Relaxed structures: Ge/GaP0.6875Sb0.3125 on Ge(110)

Each layer is strained to the substrate's lattice, and an alloy is one quasirandom cell.

A superlattice of the two layers (Ga32Ge64P22Sb10), relaxed in r2SCAN:
128
Lattice="7.9903 0 0 0 11.3 0 0 0 31.9429" pbc="T T T"
Ge 3.996 0.064 0.905
Ge 2.011 4.268 0.988
Ge 5.978 4.271 0.98
Ge 0.001 5.677 0.98
Ge 1.985 9.918 0.996
Ge 6.002 9.917 1.018
Ge 7.987 0.007 1.14
Ge 3.994 5.635 1.205
Ge 3.996 1.484 2.944
Ge 1.988 2.892 3.003
Ge 6.002 2.895 3.001
Ge 7.988 7.168 2.958
Ge 2.007 8.582 3.041
Ge 0 1.487 3.066
Ge 3.994 7.168 3.083
Ge 5.98 8.581 3.05
Ge 3.994 0.084 4.98
Ge 1.997 4.312 5.003
Ge 5.99 4.313 5.007
Ge 0 5.733 4.966
Ge 3.992 5.727 5.045
Ge 1.996 9.971 5.047
Ge 5.992 9.971 5.043
Ge 7.989 0.078 5.055
Ge 0 1.502 7.035
Ge 3.992 1.503 6.991
Ge 1.994 2.916 7.017
Ge 5.994 2.915 7.025
Ge 0 7.135 6.99
Ge 3.992 7.135 7.037
Ge 5.989 8.547 7.019
Ge 1.998 8.553 7.039
Ge 3.995 0.086 9.001
Ge 7.988 0.082 9.021
Ge 1.997 4.314 9.029
Ge 5.991 4.318 9.039
Ge 0 5.732 9.006
Ge 3.992 5.728 9.028
Ge 1.996 9.969 9.037
Ge 5.992 9.971 8.996
Ge 3.999 1.484 11.021
Ge 7.985 1.486 11.018
Ge 1.996 2.888 11.025
Ge 3.999 7.146 11.011
Ge 7.985 7.145 11.009
Ge 1.998 8.556 11.042
Ge 5.99 8.567 10.984
Ge 5.993 2.907 11.05
Ge 0 0.093 13.021
Ge 3.996 0.094 13.045
Ge 1.999 4.321 13.007
Ge 0.012 5.733 13.014
Ge 3.984 5.731 12.997
Ge 1.997 9.979 13.043
Ge 5.993 9.971 12.975
Ge 5.993 4.318 13.067
Ge 5.994 8.421 14.849
Ge 0.032 1.451 15.05
Ge 1.996 2.901 15.006
Ge 3.977 7.062 15.027
Ge 2.001 8.535 15.029
Ge 3.965 1.452 15.098
Ge 5.996 2.847 15.062
Ge 0.021 7.061 15.066
Ga 3.996 5.53 16.93
Ga 0.148 0.017 17.004
P 2.001 4.191 16.995
P 5.992 4.188 17.011
Ga 0.002 5.542 17.005
P 2.004 9.814 17.034
Sb 5.998 9.834 17.013
Ga 3.861 0.027 17.092
Ga 2.007 8.224 18.831
P 0.024 1.477 18.865
Ga 5.994 2.78 18.941
P 3.968 6.837 18.88
Ga 5.978 8.09 18.917
P 3.975 1.456 19.009
Ga 1.998 2.802 18.953
P 0.023 6.85 18.991
Ga 7.988 0.087 20.716
Ga 3.977 5.458 20.785
P 2.003 4.161 20.911
P 5.991 4.165 20.917
Sb 2.001 9.821 20.886
Sb 5.98 9.813 20.86
Ga 3.986 0.174 21.001
Ga 0.029 5.525 20.977
Sb 0.009 1.403 22.938
Ga 2.103 2.908 22.936
Sb 3.984 6.918 22.934
Ga 6.169 8.29 22.93
P 3.966 1.463 22.998
Ga 5.871 2.883 22.957
P 0.047 6.878 22.983
Ga 1.862 8.418 23.065
Ga 3.872 0.034 24.948
Ga 0.003 5.506 24.948
P 2 4.165 24.956
P 5.99 4.169 24.95
P 2 9.81 24.982
Sb 5.99 9.8 24.998
Ga 3.994 5.438 25.051
Ga 0.131 11.243 25.093
Ga 2.015 8.253 26.8
P 3.971 1.447 26.896
P 0.025 1.469 26.879
Ga 1.993 2.8 26.905
Ga 5.998 2.765 26.863
P 0.024 6.871 26.906
P 3.963 6.859 26.905
Ga 5.968 8.111 26.947
Ga 7.985 0.066 28.726
P 5.986 4.157 28.821
Ga 3.981 5.454 28.791
Ga 3.992 0.146 28.894
P 2 4.155 28.866
Ga 0.01 5.52 28.899
Sb 2 9.806 28.869
Sb 5.985 9.795 28.913
P 3.998 1.459 30.877
Sb 7.985 1.459 30.91
Ga 2.134 2.922 30.9
Ga 5.854 2.939 30.879
P 0 6.924 30.903
Sb 4.001 6.972 30.928
Ga 1.838 8.403 31.047
Ga 6.159 8.405 31.086
